Relaxed surfaces of PtZnSe2 (P42/mmc)

Miller indices refer to the conventional cell with roughly a = 3.8 Å, c = 12.3 Å. A slab's termination, or an adsorbate's site, needn't be the most stable one. Unless it was free, the lattice is the bulk crystal's, which may come from another functional.

A (001) slab with O added as an adsorbate (1 O, 4 Pt, 8 Se and 4 Zn atoms), relaxed in r2SCAN+rVV10 with the first 11 atoms held:
17
Lattice="5.4044 0 0 0 5.4044 0 0 0 26.2506" pbc="T T F"
Se 1.134 1.569 7.244
Se 4.271 3.836 7.244
Zn 2.702 0 7.593
Pt 0 0 8.854
Pt 2.702 2.702 8.854
Se 1.307 1.395 10.419
Se 4.098 4.009 10.419
Zn 2.702 0 11.778
Zn 0 2.702 11.973
Se 4.009 1.307 13.331
Se 1.395 4.098 13.331
Pt 2.765 2.714 14.935
Pt 5.244 5.253 14.893
Zn 0.972 1.682 16.287
Se 3.745 0.962 16.519
Se 1.36 4.125 16.502
O 4.972 1.637 17.563

A (001) slab with O added as an adsorbate (1 O, 4 Pt, 8 Se and 4 Zn atoms), relaxed in r2SCAN+rVV10 with the first 11 atoms held:
17
Lattice="5.4044 0 0 0 5.4044 0 0 0 26.2506" pbc="T T F"
Se 1.134 1.569 7.244
Se 4.271 3.836 7.244
Zn 2.702 0 7.593
Pt 0 0 8.854
Pt 2.702 2.702 8.854
Se 1.307 1.395 10.419
Se 4.098 4.009 10.419
Zn 2.702 0 11.778
Zn 0 2.702 11.973
Se 4.009 1.307 13.331
Se 1.395 4.098 13.331
O 0.932 1.77 14.909
Pt 2.749 2.734 14.957
Pt 5.373 5.357 14.957
Zn 5.142 2.964 15.937
Se 3.836 1.123 16.58
Se 1.578 4.269 16.581

A (001) slab (4 Pt, 8 Se and 4 Zn atoms), relaxed in r2SCAN+rVV10 with the first 11 atoms held:
16
Lattice="5.4044 0 0 0 5.4044 0 0 0 26.2506" pbc="T T F"
Se 1.134 1.569 7.244
Se 4.271 3.836 7.244
Zn 2.702 0 7.593
Pt 0 0 8.854
Pt 2.702 2.702 8.854
Se 1.307 1.395 10.419
Se 4.098 4.009 10.419
Zn 2.702 0 11.778
Zn 0 2.702 11.973
Se 4.009 1.307 13.331
Se 1.395 4.098 13.331
Pt 0.17 0.16 14.881
Pt 2.867 2.874 14.88
Zn 0.421 3.078 16.169
Se 1.982 4.687 16.408
Se 4.236 1.532 16.5

A (001) slab with S added as an adsorbate (4 Pt, 1 S, 8 Se and 4 Zn atoms), relaxed in r2SCAN+rVV10 with the first 11 atoms held:
17
Lattice="5.4044 0 0 0 5.4044 0 0 0 26.2506" pbc="T T F"
Se 1.134 1.569 7.244
Se 4.271 3.836 7.244
Zn 2.702 0 7.593
Pt 0 0 8.854
Pt 2.702 2.702 8.854
Se 1.307 1.395 10.419
Se 4.098 4.009 10.419
Zn 2.702 0 11.778
Zn 0 2.702 11.973
Se 4.009 1.307 13.331
Se 1.395 4.098 13.331
Pt 2.772 2.782 14.878
Pt 5.278 5.29 14.933
Zn 1.272 1.37 16.471
Se 4.141 1.556 16.522
Se 1.292 3.942 16.464
S 2.758 1.021 18.152

A (001) slab (4 Pt, 8 Se and 4 Zn atoms), relaxed in r2SCAN+rVV10 with the first 11 atoms held:
16
Lattice="5.4044 0 0 0 5.4044 0 0 0 26.2506" pbc="T T F"
Se 1.134 1.569 7.244
Se 4.271 3.836 7.244
Zn 2.702 0 7.593
Pt 0 0 8.854
Pt 2.702 2.702 8.854
Se 1.307 1.395 10.419
Se 4.098 4.009 10.419
Zn 2.702 0 11.778
Zn 0 2.702 11.973
Se 4.009 1.307 13.331
Se 1.395 4.098 13.331
Pt 2.735 2.728 14.901
Pt 5.378 5.371 14.901
Zn 0.478 2.225 16.087
Se 3.868 1.193 16.52
Se 1.51 4.239 16.52
